Relaxed structures: amorphous Zn64W20In16 oxide

A learned potential made each cell by melting and quenching, and DFT then relaxed it at 0 K.

A cell of the glass, with its volume free (In6O58W8Zn25), relaxed in r2SCAN+rVV10:
97
Lattice="10.807 0 0 0 10.807 0 0 0 10.807" pbc="T T T"
O 9.747 1.384 0.147
Zn 3.402 3.03 0.144
Zn 10.757 7.764 0.069
O 1.517 3.346 0.216
Zn 7.308 8.146 0.229
O 4.689 9.773 0.464
O 6.89 1.621 0.667
O 7.293 4.913 1.016
W 9.03 5.358 1.031
O 0.24 5.972 1.086
O 10.716 9.33 1.293
O 4.661 3.905 1.424
O 1.167 0.79 1.788
In 8.579 2.111 1.768
Zn 0.788 2.693 1.887
O 3.028 5.836 1.861
O 6.451 8.438 1.943
Zn 5.64 2.382 2.124
O 9.783 3.793 2.132
O 4.431 0.893 2.231
W 5.325 9.985 2.286
O 8.814 6.36 2.657
Zn 1.235 5.725 2.761
W 10.616 10.109 2.942
Zn 2.689 0.713 3.016
O 9.599 0.781 3.113
O 5.971 5.661 3.11
O 6.736 10.729 3.139
W 4.236 5.211 3.176
Zn 7.109 7.267 3.244
O 7.175 2.695 3.287
O 1.365 3.721 3.441
O 4.217 9.242 3.401
O 9.644 8.927 3.854
O 1.338 10.048 3.881
O 4.136 3.65 4.019
Zn 10.477 3.917 4.238
Zn 7.44 4.297 4.252
O 0.871 6.721 4.3
O 3.646 6.325 4.445
Zn 7.29 1.158 4.528
In 9.661 6.901 4.649
O 3.003 1.262 4.867
O 9.114 4.864 4.968
Zn 2.471 3.179 5.06
O 7.568 7.202 5.143
Zn 2.353 7.537 5.237
O 8.871 1.815 5.595
Zn 2.011 10.66 5.723
O 6.385 4.812 5.783
O 6.15 0.818 5.984
Zn 4.484 1.573 6.141
O 0.982 4.167 6.074
O 0.658 1.26 6.24
O 2.03 8.959 6.433
W 6.982 6.26 6.701
O 10.344 6.825 6.793
W 9.862 1.501 7.036
O 3.465 3.134 6.967
W 0.708 5.533 7.206
O 2.249 6.43 7.261
Zn 7.102 0.32 7.496
O 5.323 6.357 7.517
O 9.154 10.669 7.508
O 7.415 8.043 7.637
O 3.489 0.51 7.726
O 8.18 5.485 7.732
Zn 2.128 2.045 7.843
O 9.829 3.158 7.786
Zn 4.463 4.539 7.91
In 1.908 8.461 8.421
Zn 8.997 8.834 8.484
Zn 5.764 8.092 8.584
O 7.745 1.773 8.675
Zn 8.128 3.804 8.718
O 0.635 1.422 8.826
O 3.984 8.775 8.779
O 0.592 5.054 8.925
O 5.87 10.447 8.86
O 6.135 4.016 9.061
O 0.025 8.951 9.251
W 4.111 10.69 9.336
O 3.642 4.725 9.741
Zn 6.155 2.241 9.781
Zn 10.686 2.952 9.844
O 2.408 10.288 9.982
O 4.309 1.585 10.096
Zn 8.102 0.519 10.182
O 8.249 9.493 10.166
O 2.087 7.469 10.344
O 9.28 4.176 10.373
O 5.646 7.191 10.418
In 0.485 0.032 10.518
In 1.895 5.426 10.647
In 5.526 5.161 10.701
O 8.904 6.886 10.786
Zn 3.883 8.021 10.781

A cell of the glass, with its volume free (In6O59W8Zn26), relaxed in r2SCAN+rVV10:
99
Lattice="11.0257 0 0 0 11.0257 0 0 0 11.0257" pbc="T T T"
Zn 5.065 7.752 0.09
O 3.025 2.903 0.325
Zn 10.911 7.906 0.302
O 3.882 9.343 0.334
O 1.198 9.283 0.446
O 10.719 3.954 0.498
O 3.636 6.49 0.642
O 6.301 4.711 0.79
In 5.351 10.841 0.807
Zn 6.384 2.805 1.008
O 0.621 6.268 1.002
O 6.865 7.716 1.005
O 10.491 1.058 1.144
O 9.349 8.547 1.232
O 8.17 2.306 1.453
Zn 4.795 5.414 1.725
W 2.434 9.855 1.76
O 7.079 10.184 1.759
Zn 8.637 0.457 1.855
Zn 7.507 5.882 1.887
O 3.735 0.172 2.159
Zn 2.264 6.345 2.182
In 3.563 2.569 2.299
Zn 10.57 5.296 2.306
Zn 0.52 1.507 2.617
O 2.721 8.367 2.666
O 5.525 2.465 2.785
O 1.236 10.633 2.849
O 8.836 5.082 2.934
O 3.435 4.774 3.03
In 6.583 8.401 3.044
Zn 8.774 3.21 3.092
O 5.867 6.422 3.139
Zn 9.711 9.052 3.084
O 1.989 2.35 3.525
O 9.331 10.956 3.633
O 0.864 5.652 3.704
O 10.386 2.407 3.916
O 8.246 8.234 4.135
O 5.223 9.544 4.118
Zn 1.844 4.198 4.444
O 11.01 8.545 4.365
Zn 4.745 5.643 4.503
O 7.998 2.129 4.646
In 6.081 2.687 4.751
Zn 1.265 9.771 4.932
W 9.622 1.116 5.129
Zn 0.166 6.819 5.119
O 2.911 10.85 5.303
O 0.349 0.453 5.411
Zn 1.894 1.592 5.392
O 3.885 7.105 5.496
W 4.638 10.396 5.551
O 5.428 0.934 5.703
O 5.053 4.134 5.653
Zn 8.997 8.944 5.69
O 2.087 3.285 6.157
O 8.906 10.763 6.288
O 1.387 6.1 6.502
O 1.931 8.713 6.644
O 9.807 2.181 6.675
O 10.018 7.681 6.759
W 2.83 7.053 6.943
O 4.998 9.474 7.033
Zn 3.703 3.811 7.064
Zn 0.219 8.803 7.629
O 3.672 5.614 7.804
Zn 8.762 0.955 8.029
Zn 0.059 2.761 7.995
O 6.921 0.804 8.189
O 7.864 5.659 8.278
Zn 9.386 6.777 8.309
Zn 5.728 10.444 8.587
O 4.289 2.872 8.711
O 10.554 4.465 8.782
O 3.058 7.77 8.789
O 1.724 2.198 8.888
O 0.695 10.052 8.878
O 3.908 0.222 9.003
Zn 6.076 2.191 9.078
O 10.003 1.649 9.359
O 8.517 8.22 9.519
O 10.912 6.938 9.618
In 2.647 9.632 9.556
O 7.346 3.441 9.77
Zn 3.618 5.985 9.756
O 5.69 6.29 9.805
W 3.162 1.852 9.865
O 1.974 4.891 9.944
W 7.22 5.258 9.903
O 6.26 9.538 10.245
W 0.285 5.171 10.255
In 0.044 0.168 10.44
O 8.768 10.655 10.743
O 2.223 0.444 10.893
O 5.257 1.621 10.892
O 8.592 5.773 10.922
Zn 9.445 2.533 11.023
W 7.984 9.048 10.972

A cell of the glass, with its volume free (In6O58W8Zn25), relaxed in r2SCAN+rVV10:
97
Lattice="10.9655 0 0 0 10.9655 0 0 0 10.9655" pbc="T T T"
Zn 10.519 5.217 0.132
O 7.672 6.172 0.188
Zn 4.736 10.378 0.197
O 4.404 5.697 0.357
O 5.605 8.585 0.385
O 9.417 10.922 0.632
W 7.296 7.897 0.661
Zn 2.52 6.314 0.76
W 1.357 2.782 0.871
O 6.486 3.417 0.993
Zn 2.077 10.398 1.043
O 10.631 3.442 1.183
Zn 8.634 3.302 1.399
O 1.219 1.125 1.503
O 0.67 9.072 1.533
Zn 5.755 5.084 1.761
O 10.561 6.187 1.804
O 3.737 9.871 1.888
Zn 4.445 7.937 2.048
O 8.28 8.682 1.998
Zn 9.905 9.821 2.089
O 2.284 3.587 2.16
O 6.346 6.912 2.223
O 2.878 6.743 2.59
O 8.568 4.593 2.727
Zn 1.312 7.98 2.983
Zn 2.91 4.868 3.442
W 9.955 5.579 3.437
O 4.928 4.754 3.616
Zn 3.773 9.909 3.833
In 7.11 8.141 3.875
O 5.003 8.428 3.912
O 10.322 10.094 3.894
O 0.497 6.661 4.194
O 8.798 6.737 4.254
O 10.569 4.175 4.413
Zn 4.793 6.511 4.513
O 2.107 8.963 4.532
O 7.748 9.962 4.58
Zn 5.685 3.599 4.98
O 3.468 0.397 5.084
O 8.646 1.423 5.311
O 2.365 4.457 5.251
W 9.274 10.673 5.254
Zn 10.684 2.614 5.511
O 5.773 1.697 5.575
O 6.484 7.039 5.571
O 0.076 0.778 5.728
In 1.734 7.206 5.775
Zn 7.997 5.901 5.917
In 1.606 10.465 5.901
O 7.203 4.197 6.068
O 3.702 6.647 6.148
W 4.727 0.547 6.511
O 5.568 9.948 6.605
Zn 8.008 2.558 6.701
O 4.636 4.033 6.691
O 9.524 9.644 6.689
W 2.903 4.471 6.999
In 5.346 7.803 7.071
O 9.893 3.215 7.162
O 9.257 6.62 7.182
O 1.252 8.674 7.229
O 1.206 5.697 7.277
Zn 10.367 5.018 7.429
O 2.89 10.908 7.491
O 2.282 2.957 7.673
Zn 10.351 8.284 7.76
Zn 6.165 4.397 7.885
O 4.808 1.355 8.109
O 6.375 6.292 8.459
O 7.367 2.846 8.585
O 3.351 5.412 8.627
O 9.027 0.549 8.711
O 4.42 8.322 8.772
In 2.565 9.236 8.871
Zn 2.992 1.366 8.996
Zn 9.444 2.936 9.067
In 8.411 6.493 9.136
Zn 1.408 6.204 9.169
O 9.65 4.804 9.46
O 10.456 7.297 9.47
O 5.269 3.558 9.624
O 0.332 10.034 9.614
Zn 4.775 6.687 9.711
W 10.153 0.411 10.032
O 0.18 1.945 10.023
O 8.044 8.536 10.132
Zn 3.549 4.241 10.244
O 2.109 7.669 10.303
O 3.025 10.709 10.286
W 6.555 2.493 10.351
O 2.709 2.531 10.565
O 5.906 0.888 10.721
O 8.444 2.307 10.758
O 1.503 4.905 10.776
Zn 0.275 8.3 10.83

A cell of the glass, with its volume free (In8O62W8Zn26), relaxed in r2SCAN+rVV10:
104
Lattice="11.0017 0 0 0 11.0017 0 0 0 11.0017" pbc="T T T"
W 10.648 2.924 0.109
O 9.783 9.871 0.142
O 5.844 1.624 0.432
O 2.475 6.046 0.41
O 2.133 8.697 0.771
O 1.227 2.588 0.878
Zn 2.458 4.13 0.865
Zn 3.122 10.411 1.023
O 7.733 0.048 1.192
Zn 7.429 6.811 1.177
O 9.47 3.416 1.311
O 5.089 10.139 1.35
O 6.384 4.581 1.463
O 5.411 7.112 1.79
W 9.159 9.685 1.815
W 6.227 0.952 2.106
O 8.722 5.95 2.15
O 7.776 8.622 2.216
O 10.436 8.426 2.295
O 0.741 5.415 2.461
O 1.827 10.694 2.544
O 3.153 4.353 2.637
Zn 1.301 8.848 2.566
O 4.515 1.384 2.721
Zn 5.12 5.447 2.727
Zn 5.764 8.785 2.732
In 8.063 4.161 2.812
O 7.2 2.23 2.876
Zn 10.216 6.584 3.059
O 9.603 10.863 3.133
O 6.517 10.729 3.576
Zn 3.315 0.163 3.71
Zn 3.705 2.889 3.702
W 2.059 5.715 3.684
O 1.781 7.505 3.805
Zn 0.513 0.281 3.936
O 10.923 2.119 3.871
O 6.543 5.031 4.191
O 3.898 6.022 4.162
O 9.29 4.081 4.617
O 5.971 8.233 4.626
Zn 8.2 10.941 4.607
O 2.6 1.648 4.679
O 3.779 9.652 4.712
O 9.533 7.044 4.835
Zn 7.649 7.501 5.024
Zn 4.226 7.626 5.133
O 1.37 5.058 5.172
O 0.455 9.814 5.261
Zn 5.53 10.154 5.286
W 10.157 2.605 5.403
O 4.669 3.426 5.351
O 8.923 1.366 5.681
O 8.352 9.387 5.735
Zn 2.203 9.436 5.847
W 5.97 4.625 5.893
Zn 9.468 5.541 6.118
In 10.203 8.492 6.287
O 0.598 2.128 6.459
O 7.43 6.014 6.491
O 2.883 7.746 6.527
O 6.302 0.271 6.576
In 2.856 2.306 6.563
O 6.893 3.407 6.837
O 4.84 5.605 6.919
Zn 1.76 6.114 6.959
O 9.876 3.832 7.111
O 2.565 0.021 7.177
O 10.899 6.646 7.232
O 2.202 4.14 7.511
In 7.392 9.79 7.578
Zn 6.107 1.697 7.839
O 5.875 8.371 7.995
O 4.297 2.415 8.138
Zn 0.537 3.281 8.129
Zn 4.006 7.93 8.09
O 8.886 8.365 8.174
Zn 8.326 3.763 8.284
O 10.973 10.427 8.472
In 7.174 6.782 8.578
In 3.865 4.624 8.656
W 1.701 10.846 8.745
O 2.694 6.438 8.843
Zn 10.315 6.039 9.023
O 2.071 9.036 9.029
O 1.456 1.692 9.092
O 7.254 2.55 9.336
O 8.548 5.41 9.25
O 6.88 10.763 9.356
Zn 10.102 8.953 9.527
O 5.622 5.39 9.567
Zn 3.425 1.89 9.898
O 10.99 4.216 9.857
O 0.296 7.392 10.098
O 3.031 0.066 10.215
O 4.11 8.096 10.166
O 9.856 1.537 10.327
Zn 7.963 0.966 10.389
W 2.129 7.483 10.393
O 6.988 7.714 10.54
In 5.775 9.425 10.459
O 3.833 3.601 10.585
In 6.053 3.616 10.715
Zn 5.118 6.622 10.979

A cell of the glass, with its volume free (In6O59W8Zn26), relaxed in r2SCAN+rVV10:
99
Lattice="10.8659 0 0 0 10.8659 0 0 0 10.8659" pbc="T T T"
Zn 2.638 10.296 0.251
O 3.115 1.243 0.577
O 5.361 8.223 0.82
O 6.156 0.016 0.877
O 7.918 7.304 0.887
O 9.875 2.143 1.025
W 6.877 9.266 1.016
O 0.766 10.768 1.041
O 2.703 6.029 1.237
O 8.825 10.033 1.196
Zn 9.501 8.174 1.39
In 1.375 1.975 1.519
Zn 0.842 6.043 1.578
Zn 6.492 1.754 1.716
O 7.873 4.017 1.731
W 4.051 4.293 1.715
Zn 7.028 5.797 1.714
O 10.475 4.663 1.962
Zn 3.886 7.495 1.952
O 3.131 9.331 2.066
O 5.134 3.014 2.22
O 5.058 5.733 2.227
W 9.384 3.316 2.399
O 0.031 7.562 2.44
O 2.543 3.72 2.616
In 1.062 9.427 2.707
O 7.263 9.145 2.826
O 7.991 1.689 3.04
Zn 8.777 10.776 3.021
O 0.195 2.451 3.344
O 2.384 0.421 3.429
O 5.285 0.401 3.473
O 7.352 6.344 3.643
O 4.626 8.401 3.828
W 3.896 10.255 3.751
O 10.468 10.333 3.894
O 8.947 4.012 4.179
Zn 1.619 3.739 4.319
O 1.759 8.202 4.309
Zn 6.53 8.185 4.29
Zn 0.326 6.967 4.524
Zn 0.863 1.016 4.585
O 6.366 3.602 4.552
W 7.237 5.096 4.948
In 7.111 1.67 5.086
O 8.227 10.678 5.101
O 0.689 5.207 5.25
Zn 3.252 7.927 5.303
O 9.883 8.109 5.529
O 1.933 2.321 5.626
O 3.714 10.201 5.552
O 5.999 5.88 5.944
W 9.689 9.919 5.88
In 10.016 3.871 6.043
O 7.088 8.402 6.066
Zn 3.898 2.699 6.221
O 3.55 4.553 6.249
O 0.267 0.116 6.284
O 5.432 1.551 6.251
O 8.539 5.376 6.285
O 8.758 2.24 6.354
Zn 8.435 7.274 6.711
O 3.896 7.615 6.965
Zn 1.84 4.843 7.055
Zn 5.66 8.468 7.246
Zn 4.332 0.329 7.271
Zn 1.283 1.717 7.484
In 4.695 5.602 7.649
O 9.134 9.852 7.56
O 0.417 3.705 7.683
Zn 9.203 1.321 7.916
O 0.705 7.714 7.86
O 3.169 1.72 8.067
O 6.069 3.969 8.214
Zn 2.608 7.754 8.405
O 5.268 10.001 8.443
O 2.747 5.764 8.617
O 8.88 6.943 8.612
O 5.683 7.13 8.788
O 0.013 1.288 8.983
Zn 6.839 10.741 9.108
W 10.509 7.435 9.249
O 8.817 3.756 9.379
O 8.253 0.929 9.498
Zn 10.689 3.243 9.563
W 7.048 3.761 9.706
Zn 7.291 7.061 9.847
Zn 4.725 8.543 9.812
Zn 3.124 2.29 9.874
O 2.851 8.823 9.951
O 7.355 9.089 10.076
Zn 2.254 5.101 10.308
O 0.295 6.166 10.324
O 10.378 8.871 10.267
In 9.928 0.267 10.626
O 1.408 3.353 10.632
O 6.697 5.277 10.584
O 6.403 2.451 10.688
O 4.029 4.02 10.8

A cell of the glass, with its volume free (In6O58W8Zn25), relaxed in r2SCAN+rVV10:
97
Lattice="10.8371 0 0 0 10.8371 0 0 0 10.8371" pbc="T T T"
O 4.65 1.281 0.051
Zn 2.843 1.986 0.2
O 8.863 3.93 0.183
O 6.855 5.817 0.243
Zn 6.428 7.709 0.192
W 0.74 9.795 0.202
Zn 6.335 4.013 0.454
O 1.769 0.346 0.563
O 4.309 4.25 0.622
O 7.872 8.956 0.7
O 4.736 8.348 0.771
O 1.618 8.082 0.881
O 0.332 5.212 1.316
Zn 9.466 7.885 1.296
W 9.874 3.966 1.643
O 6.787 2.588 1.656
O 2.464 2.975 1.774
O 10.659 9.549 1.836
O 10.601 2.384 1.92
Zn 1.37 6.733 2.235
O 3.305 6.173 2.254
O 6.195 0.021 2.445
W 3.619 4.358 2.397
Zn 3.991 8.136 2.467
In 7.414 9.195 2.699
W 5.955 1.696 2.98
O 8.716 7.549 2.956
O 5.147 3.85 3.128
O 8.942 4.434 3.089
Zn 1.357 2.294 3.206
O 5.778 8.04 3.526
O 2.588 8.9 3.536
Zn 0.67 9.781 3.534
O 4.209 1.43 3.594
O 2.532 4.179 3.93
O 0.837 6.548 4.044
Zn 3.215 10.623 4.175
O 1.386 0.622 4.254
Zn 9.752 6.913 4.357
O 8.151 10.15 4.411
O 6.909 1.782 4.476
O 0.325 2.967 4.826
Zn 8.306 4.316 4.882
O 4.035 6.408 5.037
W 5.722 6.981 5.028
Zn 2.152 7.615 4.994
O 6.76 5.547 5.087
O 10.672 9.006 5.124
Zn 0.77 4.885 5.158
O 8.197 7.868 5.653
O 4.353 10.35 5.685
O 9.923 0.623 5.82
Zn 3.317 4.158 5.767
O 9.763 5.493 5.779
W 9.021 9.498 5.838
O 5.024 3.477 5.921
In 4.667 1.482 5.963
W 0.651 1.559 6.048
O 2.558 2.107 6.273
Zn 7.87 1.319 6.37
O 8.144 3.204 6.446
O 5.784 7.916 6.525
O 1.96 5.058 6.778
O 2.351 8.134 6.782
O 1.26 0.145 7.233
Zn 9.012 6.776 7.153
Zn 4.034 9.307 7.225
O 8.126 10.375 7.227
O 0.109 2.653 7.422
Zn 9.511 4.11 7.445
O 6.176 1.585 7.473
In 6.326 3.918 7.464
O 9.829 8.542 7.633
Zn 0.875 9.079 7.624
Zn 3.058 6.498 7.662
O 7.802 5.402 7.958
O 4.798 5.316 8.134
Zn 2.528 1.283 8.195
Zn 1.271 4.072 8.348
Zn 5.906 6.934 8.319
O 4.199 0.323 8.459
O 4.303 8.031 8.617
O 10.443 5.052 8.869
O 7.39 7.732 9.179
O 2.551 2.895 9.297
In 8.477 9.45 9.298
W 5.618 1.182 9.364
O 6.062 3.034 9.495
O 1.617 9.139 9.5
Zn 3.834 4.494 9.617
O 2.446 6.006 9.616
O 6.96 0.113 9.734
In 8.527 5.862 9.877
Zn 0.639 6.19 10.141
O 10.161 10.389 10.107
In 3.221 7.891 10.32
O 9.983 7.311 10.44
